Relaxed surfaces of Hf3AlN (Cmcm)

Miller indices refer to the conventional cell with roughly a = 3.3 Å, b = 11.3 Å, c = 8.8 Å. A slab's termination, or an adsorbate's site, needn't be the most stable one. Unless it was free, the lattice is the bulk crystal's, which may come from another functional.

A (130) slab (10 Al, 30 Hf and 10 N atoms), relaxed in r2SCAN:
50
Lattice="7.5366 0 0 0 8.8558 0 0 0 26.1573" pbc="T T F"
Al 2.121 6.642 7.455
Hf 7.439 4.815 7.91
Hf 4.912 6.642 7.926
Hf 7.439 8.469 7.91
N 5.347 0.012 8.094
N 5.347 4.416 8.094
Al 1.014 2.214 8.307
Hf 3.229 0.393 8.43
Hf 3.229 4.035 8.43
Hf 5.738 2.214 8.612
Al 0.015 6.642 10.005
Hf 2.852 6.642 10.234
Hf 5.395 4.822 10.38
Hf 5.395 8.462 10.38
N 3.168 0.021 10.587
N 3.168 4.407 10.587
Hf 0.976 0.442 10.772
Hf 0.976 3.986 10.772
Hf 3.611 2.214 10.887
Al 6.36 2.214 11.295
Al 5.319 6.642 12.527
Hf 3.16 4.787 12.767
Hf 0.625 6.642 12.754
Hf 3.16 8.497 12.767
N 1.003 0 13.079
N 1.003 4.428 13.079
Hf 6.382 0.359 13.39
Hf 1.38 2.214 13.404
Hf 6.382 4.069 13.39
Al 4.223 2.214 13.63
Al 3.182 6.642 14.863
Hf 5.931 6.642 15.27
Hf 1.029 4.87 15.385
Hf 1.029 8.414 15.385
N 6.374 4.449 15.57
N 6.374 8.835 15.57
Hf 4.147 0.394 15.777
Hf 4.147 4.034 15.777
Hf 6.69 2.214 15.923
Al 1.991 2.214 16.152
Hf 3.804 6.642 17.546
Hf 6.313 4.821 17.727
Hf 6.313 8.463 17.727
Al 0.992 6.642 17.85
N 4.195 4.44 18.063
N 4.195 8.844 18.063
Hf 2.103 0.387 18.247
Hf 4.63 2.214 18.231
Hf 2.103 4.041 18.247
Al 7.421 2.214 18.702

A (011) slab (6 Al, 18 Hf and 6 N atoms), relaxed in r2SCAN:
30
Lattice="3.308 0 0 0 14.3924 0 0 0 24.8654" pbc="T T F"
Hf 0 13.369 7.631
Hf 1.654 10.85 7.8
Hf 0 3.029 8.56
Al 1.654 0.805 8.92
N 1.654 4.438 8.886
Al 1.654 8.16 8.888
N 0 11.664 8.992
Hf 0 5.823 9.478
Hf 1.654 12.597 10.187
Hf 0 9.959 10.441
Hf 1.654 3.513 11.046
Hf 0 0.82 11.212
Hf 1.654 7.57 11.765
N 1.654 1.747 12.433
Al 0 5.345 12.366
N 0 8.943 12.433
Al 0 12.541 12.499
Hf 1.654 10.317 13.1
Hf 0 2.674 13.653
Hf 1.654 14.374 13.819
Hf 0 7.927 14.425
Hf 1.654 5.29 14.678
Hf 0 12.063 15.387
Al 1.654 2.69 15.946
N 0 6.223 15.873
Al 1.654 9.726 15.978
N 1.654 13.448 15.979
Hf 0 0.466 16.306
Hf 1.654 7.037 17.065
Hf 0 4.517 17.235

A (001) slab (4 Al, 12 Hf and 4 N atoms), relaxed in r2SCAN with the first 10 atoms held:
20
Lattice="3.308 0 0 1.654 5.6726 0 0 0 30.8707" pbc="T T F"
Hf 1.654 1.459 11.928
N 0 0 12.301
Hf 3.308 4.214 12.674
Hf 3.308 0.492 14.515
Al 1.654 2.8 14.515
Hf 3.308 4.214 16.356
N 0 0 16.729
Hf 1.654 1.459 17.102
Al 3.308 2.872 18.943
Hf 1.654 5.18 18.943
Hf 3.308 4.164 7.585
N 1.654 5.599 7.768
Hf 1.654 1.404 8.221
Al 3.308 2.836 10.067
Hf 1.654 5.166 10.093
Hf 1.654 1.45 20.781
N 1.654 5.671 21.133
Hf 3.308 4.175 21.547
Hf 3.308 0.455 23.249
Al 1.654 2.808 23.493

A (112) slab (16 Al, 48 Hf and 16 N atoms), relaxed in r2SCAN:
80
Lattice="11.0543 0 0 -1.9799 11.6507 0 0 0 25.3226" pbc="T T F"
N 10.962 0.047 7.91
N 5.517 0.247 7.901
Al 1.722 3.229 8.086
Al 0.72 8.831 8.128
Hf 4.175 1.699 8.288
Hf 3.165 7.453 8.337
Hf 7.292 0.766 8.667
Hf 10.35 1.785 8.684
Hf 9.275 7.557 8.739
Hf 6.31 6.549 8.777
Hf -0.259 11.444 8.803
Hf 8.762 4.644 8.963
Hf 0.687 5.724 8.977
Hf 7.817 10.433 8.962
Hf 2.793 10.528 9.236
Al 5.334 9.128 9.349
Al 6.281 3.383 9.361
Hf 3.765 4.775 9.398
N 3.549 0.624 10.022
N 9.118 0.578 10.062
N 8.056 6.404 10.131
N 2.519 6.466 10.113
Al -1.192 9.514 10.696
Hf 2.243 2.299 10.787
Al -0.214 3.717 10.753
Hf 1.267 8.13 10.878
Hf 8.355 2.363 11.198
Hf 5.328 1.429 11.278
Hf 4.353 7.206 11.261
Hf 7.372 8.19 11.265
Hf 10.841 0.418 11.53
Hf 6.788 5.227 11.52
Hf 9.849 6.264 11.491
Hf 5.818 11.064 11.476
Hf 1.837 5.38 11.924
Hf 0.878 11.191 11.872
Al 3.349 9.776 11.997
Al 4.292 3.964 12.053
N 1.588 1.196 12.624
N 7.106 1.205 12.63
N 0.557 7.04 12.699
N 6.093 7.032 12.692
Al 8.907 4.273 13.269
Al 7.87 10.111 13.325
Hf 0.307 2.856 13.399
Hf -0.713 8.696 13.451
Hf 3.35 1.973 13.832
Hf 6.411 3.009 13.802
Hf 2.358 7.818 13.793
Hf 5.401 8.824 13.847
Hf 7.871 6.808 14.045
Hf 5.827 0.046 14.058
Hf 8.846 1.031 14.061
Hf 4.844 5.874 14.124
Hf 0.878 0.107 14.445
Hf -0.098 5.938 14.535
Al 2.359 4.519 14.57
Al 1.357 10.374 14.627
N 5.143 1.833 15.192
N 10.68 1.771 15.209
N 9.65 7.612 15.301
N 4.081 7.659 15.26
Hf 9.434 3.462 15.924
Al 6.918 4.854 15.961
Al 5.885 10.76 15.973
Hf 8.426 9.359 16.087
Hf 1.457 2.513 16.346
Hf 4.437 3.592 16.36
Hf 3.402 9.454 16.361
Hf 6.889 1.688 16.545
Hf 0.424 8.443 16.52
Hf 3.924 0.679 16.584
Hf 2.849 6.452 16.639
Hf 5.907 7.471 16.656
Hf 10.034 0.783 16.986
Hf 9.024 6.538 17.035
Al 0.423 5.008 17.236
Al -0.555 11.056 17.195
N 7.682 7.989 17.422
N 2.237 8.189 17.412

A (132) slab (10 Al, 30 Hf and 10 N atoms), relaxed in r2SCAN:
50
Lattice="7.5366 0 0 -3.1807 10.1598 0 0 0 25.2863" pbc="T T F"
Al 3.233 1.718 7.628
Hf 0.426 1.797 7.764
Hf 4.162 8.767 7.991
N 0.003 3.876 8.282
Hf 2.139 4.275 8.349
Hf 5.371 3.438 8.476
N 2.177 8.936 8.492
Al 4.373 6.076 8.773
Hf 0.053 9.157 8.762
Hf -0.404 5.881 9.177
Hf 5.747 0.63 9.553
Al 0.999 0.347 9.984
Hf 2.221 7.462 10.019
N 0.035 7.714 10.427
Hf 3.126 2.175 10.475
N 5.32 2.652 10.494
Hf 0.013 3.092 10.496
Hf -2.164 7.865 10.855
Al 2.162 4.843 11.058
Hf 5.007 4.761 11.266
Hf 0.367 9.49 11.852
Al 3.222 9.372 12.001
Hf 0.007 6.3 12.24
Hf 5.355 1.875 12.539
N 3.181 1.419 12.643
N 5.359 6.499 12.643
Hf 1.007 0.963 12.747
Hf 3.173 6.697 13.046
Al -0.041 3.625 13.285
Hf 2.814 3.508 13.435
Hf -1.826 8.236 14.02
Al 1.019 8.155 14.229
Hf 5.345 5.132 14.432
N 1.042 0.185 14.792
Hf 3.235 0.662 14.811
Hf 3.168 9.905 14.79
N 3.146 5.283 14.86
Al 5.362 2.49 15.302
Hf 0.96 5.535 15.267
Hf 0.614 2.208 15.733
Hf 3.585 7.116 16.11
Hf 3.128 3.84 16.524
Al -1.193 6.921 16.513
N 1.004 4.061 16.794
Hf -2.191 9.559 16.811
Hf 1.042 8.722 16.937
N 3.178 9.121 17.005
Hf -0.982 4.23 17.295
Hf 5.936 1.04 17.522
Al 3.128 1.119 17.659

A (113) slab (20 Al, 60 Hf and 20 N atoms), relaxed in r2SCAN:
100
Lattice="11.8177 0 0 2.778 13.0075 0 0 0 25.8107" pbc="T T F"
N 14.543 12.801 7.896
Hf 2.55 6.297 8.129
Hf 8.45 6.34 8.139
Hf 13.256 9.178 8.108
Hf 7.271 9.282 8.09
Al 3.258 2.088 8.478
Al 8.98 2.076 8.514
Al 4.453 8.492 8.455
Al 10.401 8.536 8.47
Hf 6.825 12.303 8.626
Hf 12.727 12.314 8.586
Hf 9.605 11.22 8.667
Hf 3.776 11.255 8.657
N 6.838 5.329 8.795
N 12.719 5.32 8.805
Hf 0.502 1.334 9.118
Hf 5.01 4.296 9.14
Hf 10.915 4.261 9.125
Hf 6.291 1.312 9.248
N 7.753 10.648 9.735
N 13.693 10.68 9.692
Hf 6.315 7.023 10.091
Hf 12.222 7.029 10.061
Hf 1.928 4.063 10.172
Hf 7.821 4.067 10.193
N 5.914 3.005 10.684
N 11.83 3.013 10.664
Al 3.685 6.246 10.723
Al 9.6 6.245 10.715
Hf 5.88 10.059 10.745
Hf 11.774 10.066 10.701
Al 5.007 12.778 10.736
Al 10.904 12.786 10.746
Hf 2.802 8.958 10.807
Hf 8.716 8.955 10.79
Hf 9.98 1.887 11.219
Hf 4.04 1.908 11.272
Hf 14.14 12.05 11.436
Hf 8.227 12.096 11.378
N 12.724 8.358 11.846
N 6.828 8.352 11.859
Hf 0.931 1.788 12.341
Hf 5.452 4.595 12.278
Hf 11.348 4.606 12.269
Hf 6.835 1.781 12.366
N 4.977 0.681 12.925
N 10.898 0.696 12.885
Al 8.663 3.924 12.897
Al 2.742 3.952 12.876
Hf 7.784 6.644 12.912
Hf 1.869 6.661 12.903
Hf 4.966 7.723 12.908
Hf 10.868 7.741 12.899
Al 4.093 10.433 12.935
Al 9.989 10.46 12.914
Hf 11.817 12.604 13.445
Hf 7.305 9.778 13.542
Hf 13.201 9.789 13.532
Hf 5.904 12.596 13.47
N 5.928 6.027 13.965
N 11.824 6.033 13.952
Hf 4.513 2.335 14.374
Hf 10.426 2.289 14.432
Hf 2.795 12.476 14.539
Hf 8.672 12.497 14.592
Hf 4.033 5.426 15.004
Hf 9.937 5.43 15.021
Al 1.827 1.606 15.075
Al 7.749 1.598 15.065
Hf 0.955 4.326 15.065
Hf 6.879 4.319 15.11
Al 3.149 8.138 15.088
Al 9.052 8.14 15.096
N 6.822 11.371 15.147
N 12.739 11.379 15.127
Hf 4.906 10.321 15.639
Hf 10.831 10.318 15.618
Hf 6.43 7.355 15.75
Hf 12.338 7.361 15.72
N 4.959 3.705 16.119
N 10.9 3.736 16.076
Hf 9.583 0.065 16.562
Hf 3.555 0.042 16.692
Hf 7.738 10.124 16.686
Hf 13.642 10.089 16.671
N 5.934 9.064 17.006
N 11.814 9.056 17.016
Hf 9.048 3.165 17.144
Hf 5.926 2.071 17.225
Hf 11.828 2.081 17.184
Hf 3.059 3.129 17.153
Al 8.252 5.848 17.341
Al 3.577 12.296 17.333
Al 9.673 12.308 17.297
Al 2.382 5.892 17.356
Hf 11.382 5.103 17.721
Hf 5.396 5.206 17.703
Hf 10.202 8.044 17.672
Hf 4.285 8.087 17.682
N 4.11 1.584 17.915

A (152) slab (12 Al, 36 Hf and 12 N atoms), relaxed in r2SCAN:
60
Lattice="10.0286 0 0 -4.5727 9.614 0 0 0 24.5936" pbc="T T F"
Al -3.065 6.645 7.647
Hf 0.194 2.006 7.692
Hf 7.814 3.88 7.748
N -0.077 4.13 7.986
Hf 0.629 9.403 8.037
Hf 4.709 8.541 8.11
Al 2.894 1.601 8.229
N 2.66 8.949 8.18
Hf 2.067 4.314 8.482
Hf -0.414 6.248 8.559
Al 4.5 5.854 9.104
Hf 7.648 1.208 9.217
Hf 5.108 3.016 9.343
Hf -2.183 8.645 9.617
Hf 2.252 7.562 9.746
N 0.023 8.16 9.674
N 7.278 3.367 9.757
Al 0.212 0.747 10.135
Hf -0.55 3.591 10.205
Hf 7.087 5.545 10.3
Hf 4.872 0.404 10.999
Hf 2.365 2.385 11.012
Al 1.61 5.17 11.05
Hf 5.118 7.834 11.27
N 4.566 2.605 11.42
N -2.718 7.457 11.449
Hf -0.536 7.001 11.565
Al 7.558 0.015 11.786
Hf 6.766 2.856 11.84
Hf 4.3 4.831 11.872
Hf -2.455 9.299 12.722
Hf -0.348 1.66 12.753
Al -1.141 4.501 12.808
Hf 2.381 7.128 13.029
N 4.563 6.673 13.145
N 1.851 1.91 13.173
Hf 6.756 6.295 13.323
Al 0.234 8.959 13.544
Hf 4.052 2.13 13.581
Hf 1.545 4.111 13.595
Hf 4.786 8.585 14.294
Hf 6.968 0.924 14.389
Al 6.205 3.769 14.458
N 9.169 1.149 14.836
Hf -0.407 6.568 14.848
N 1.822 5.97 14.92
Hf 4.028 5.485 14.976
Hf 1.31 1.5 15.251
Hf -1.23 3.307 15.377
Al -2.655 8.276 15.49
Hf 2.259 7.881 16.035
Hf 4.351 0.201 16.112
Al 3.524 2.915 16.365
N -0.815 5.18 16.414
Hf 7.165 5.589 16.484
N 6.494 0.386 16.607
Hf 1.216 4.726 16.556
Hf 8.632 0.636 16.846
Hf 6.223 2.509 16.902
Al 4.91 7.484 16.947

A (010) slab (6 Al, 18 Hf and 6 N atoms), relaxed in r2SCAN:
30
Lattice="3.308 0 0 0 8.8558 0 0 0 32.0897" pbc="T T F"
Al 0 6.642 7.488
Hf 1.654 4.83 8.942
Hf 1.654 8.454 8.942
Hf 0 2.214 9.976
N 0 0.009 10.353
N 0 4.419 10.353
Hf 0 6.642 10.858
Hf 1.654 0.365 11.854
Hf 1.654 4.063 11.854
Al 0 2.214 13.231
Al 1.654 6.642 13.177
Hf 0 4.803 14.585
Hf 0 8.481 14.585
Hf 1.654 2.214 15.553
N 1.654 0 16.045
N 1.654 4.428 16.045
Hf 1.654 6.642 16.536
Hf 0 0.375 17.505
Hf 0 4.053 17.505
Al 1.654 2.214 18.913
Al 0 6.642 18.859
Hf 1.654 4.793 20.236
Hf 1.654 8.491 20.236
Hf 0 2.214 21.232
N 0 4.437 21.737
N 0 8.846 21.737
Hf 0 6.642 22.113
Hf 1.654 0.402 23.148
Hf 1.654 4.026 23.148
Al 0 2.214 24.602

A (131) slab (10 Al, 30 Hf and 10 N atoms), relaxed in r2SCAN with the first 20 atoms held:
50
Lattice="7.5366 0 0 2.178 9.1991 0 0 0 26.4482" pbc="T T F"
Hf 7.546 7.569 11.008
N 5.359 7.851 11.383
Hf 3.172 8.133 11.757
Hf 3.551 0.696 12.294
Hf 5.368 3.351 12.408
Al 6.378 0.621 12.558
N 3.181 2.915 12.581
Al 7.52 5.208 12.604
Hf 0.994 2.479 12.754
Hf 2.81 5.134 12.868
Hf 5.368 6.895 13.405
N 3.181 7.177 13.78
Hf 8.53 7.46 14.154
Hf 1.373 0.022 14.691
Hf 3.19 2.677 14.805
N 1.003 2.241 14.978
Al 5.342 4.534 15.001
Al 6.378 9.147 14.955
Hf 6.352 1.805 15.151
Hf 8.169 4.46 15.265
Al 3.231 2.058 7.658
Hf 7.949 2.17 7.703
Hf 2.148 4.708 7.749
Al 4.324 6.616 7.721
N 7.526 4.292 7.761
Hf 5.343 3.92 8.071
Hf 7.115 6.434 8.171
Hf 2.115 8.222 8.667
N 7.524 8.454 8.996
Hf 5.347 8.837 9.346
Hf 5.735 1.344 9.716
Hf 7.546 4.015 10.087
Al 0.995 1.264 10.204
N 5.332 3.588 10.216
Al 2.158 5.89 10.245
Hf 3.152 3.14 10.312
Hf 5.005 5.834 10.452
Hf 3.211 6.181 15.886
N 8.559 6.511 16.191
Hf 6.33 6.847 16.538
Hf 8.982 8.559 17.042
Hf 0.994 2.035 17.166
N 6.395 1.527 17.436
Al 4.217 8.531 17.384
Hf 4.274 1.13 17.473
Hf 6.011 3.747 17.482
Al 3.178 3.77 17.735
Hf 8.455 5.554 18.117
N 6.361 5.633 18.463
Hf 4.406 6.086 18.75

A (110) slab (8 Al, 24 Hf and 8 N atoms), relaxed in r2SCAN:
40
Lattice="5.9089 0 0 0 8.8558 0 0 0 26.8864" pbc="T T F"
Hf 0.863 4.875 7.697
Hf 0.863 8.409 7.697
Al 2.108 2.214 7.802
Hf 4.475 6.642 8.597
N 5.045 4.459 8.721
N 5.045 8.824 8.721
Hf 5.395 2.214 8.872
Al 1.877 6.642 9.519
Hf 3.117 0.362 9.772
Hf 3.117 4.066 9.772
Hf 0.029 4.829 10.746
Hf 0.029 8.454 10.746
Al 1.313 2.214 11.029
Hf 3.599 6.642 11.707
Hf 4.527 2.214 11.914
N 4.058 4.431 11.853
N 4.058 8.853 11.853
Al 0.931 6.642 12.729
Hf 2.202 0.385 13.019
Hf 2.202 4.043 13.019
Hf 4.986 4.813 13.867
Hf 4.986 8.47 13.867
Al 0.348 2.214 14.157
N 3.129 0.003 15.034
N 3.129 4.425 15.034
Hf 2.661 6.642 14.972
Hf 3.588 2.214 15.18
Al 5.875 6.642 15.857
Hf 1.25 0.402 16.14
Hf 1.25 4.026 16.14
Hf 4.071 4.79 17.115
Hf 4.071 8.494 17.115
Al 5.311 2.214 17.367
Hf 1.792 6.642 18.014
N 2.142 0.032 18.166
N 2.142 4.396 18.166
Hf 2.713 2.214 18.289
Al 5.08 6.642 19.084
Hf 0.416 0.447 19.189
Hf 0.416 3.981 19.189

A (021) slab (12 Al, 36 Hf and 12 N atoms), relaxed in r2SCAN:
60
Lattice="3.308 0 0 0 21.0336 0 0 0 29.3301" pbc="T T F"
N 0 17.065 7.815
Hf 0 15.107 8.314
Hf 1.654 4.682 8.388
Al 0 10.205 8.576
Al 1.654 20.806 8.614
Hf 1.654 17.785 8.764
Hf 0 2.046 8.943
Hf 0 7.199 8.94
Hf 1.654 12.501 8.901
N 1.654 3.124 9.948
N 0 13.557 9.915
Hf 1.654 9.343 10.759
Hf 0 19.952 10.815
Hf 1.654 14.705 10.925
Hf 0 4.172 11.021
Al 1.654 6.46 11.072
Al 0 17.021 11.095
Hf 1.654 1.494 11.528
Hf 0 11.965 11.49
N 0 9.828 12.219
N 1.654 20.368 12.264
Hf 0 7.694 13.019
Hf 1.654 18.25 13.06
Al 1.654 13.217 13.438
Al 0 2.696 13.495
Hf 0 15.546 13.627
Hf 1.654 5.009 13.657
Hf 1.654 10.302 13.657
Hf 0 20.844 13.709
N 0 6.12 14.665
N 1.654 16.636 14.665
Hf 0 12.429 15.621
Hf 1.654 1.937 15.673
Hf 1.654 7.23 15.673
Hf 0 17.727 15.703
Al 0 9.543 15.835
Al 1.654 20.056 15.892
Hf 0 4.545 16.311
Hf 1.654 15.023 16.27
N 0 2.411 17.111
N 1.654 12.905 17.066
Hf 0 0.274 17.84
Hf 1.654 10.745 17.802
Al 0 16.251 18.235
Al 1.654 5.779 18.258
Hf 0 8.067 18.309
Hf 1.654 18.568 18.405
Hf 0 13.321 18.515
Hf 1.654 2.896 18.571
N 1.654 9.115 19.382
N 0 19.715 19.415
Hf 0 5.04 20.39
Hf 0 10.193 20.387
Hf 1.654 20.772 20.429
Hf 1.654 15.487 20.566
Al 1.654 12.467 20.716
Al 0 2.034 20.754
Hf 1.654 7.557 20.943
Hf 0 18.165 21.016
N 0 16.207 21.516

A (112) slab (8 Al, 24 Hf and 8 N atoms), relaxed in r2SCAN with the first 16 atoms held:
40
Lattice="5.9089 0 0 1.852 10.898 0 0 0 24.6856" pbc="T T F"
Hf 4.51 3.627 10.622
Hf 4.045 6.812 10.62
Hf 6.846 5.73 10.848
Hf 6.382 8.915 10.846
Hf 5.92 0.887 11.283
Al 1.831 3.078 11.387
N 4.983 5.345 12.024
N 5.909 10.794 12.024
Al 2.226 7.613 12.661
Hf 4.045 9.804 12.765
Hf 3.584 1.776 13.203
Hf 3.119 4.961 13.2
Hf 5.92 3.879 13.429
Hf 5.456 7.064 13.427
Hf 6.846 9.934 13.864
Al 0.905 1.227 13.968
Al 2.191 0.326 7.48
Hf 4.011 2.511 7.72
Hf 5.492 5.458 8.131
Hf 4.971 8.573 8.102
Hf 1.881 7.59 8.332
Hf 7.231 10.699 8.327
Hf 0.93 2.645 8.724
Al 2.74 4.939 8.712
N 4.937 1.708 9.463
N 5.917 7.181 9.477
Al 3.156 9.469 10.082
Hf 3.078 0.763 10.228
N 4.039 3.471 14.616
N 4.996 8.937 14.645
Al 1.312 5.786 15.279
Hf 3.103 8.004 15.425
Hf 2.16 3.116 15.741
Hf 4.529 10.888 15.869
Hf 4.992 2.078 16.034
Hf 4.537 5.227 16.008
Hf 5.924 8.138 16.415
Al 1.834 10.305 16.57
N 3.181 1.74 16.794
N 4.282 7.051 16.804
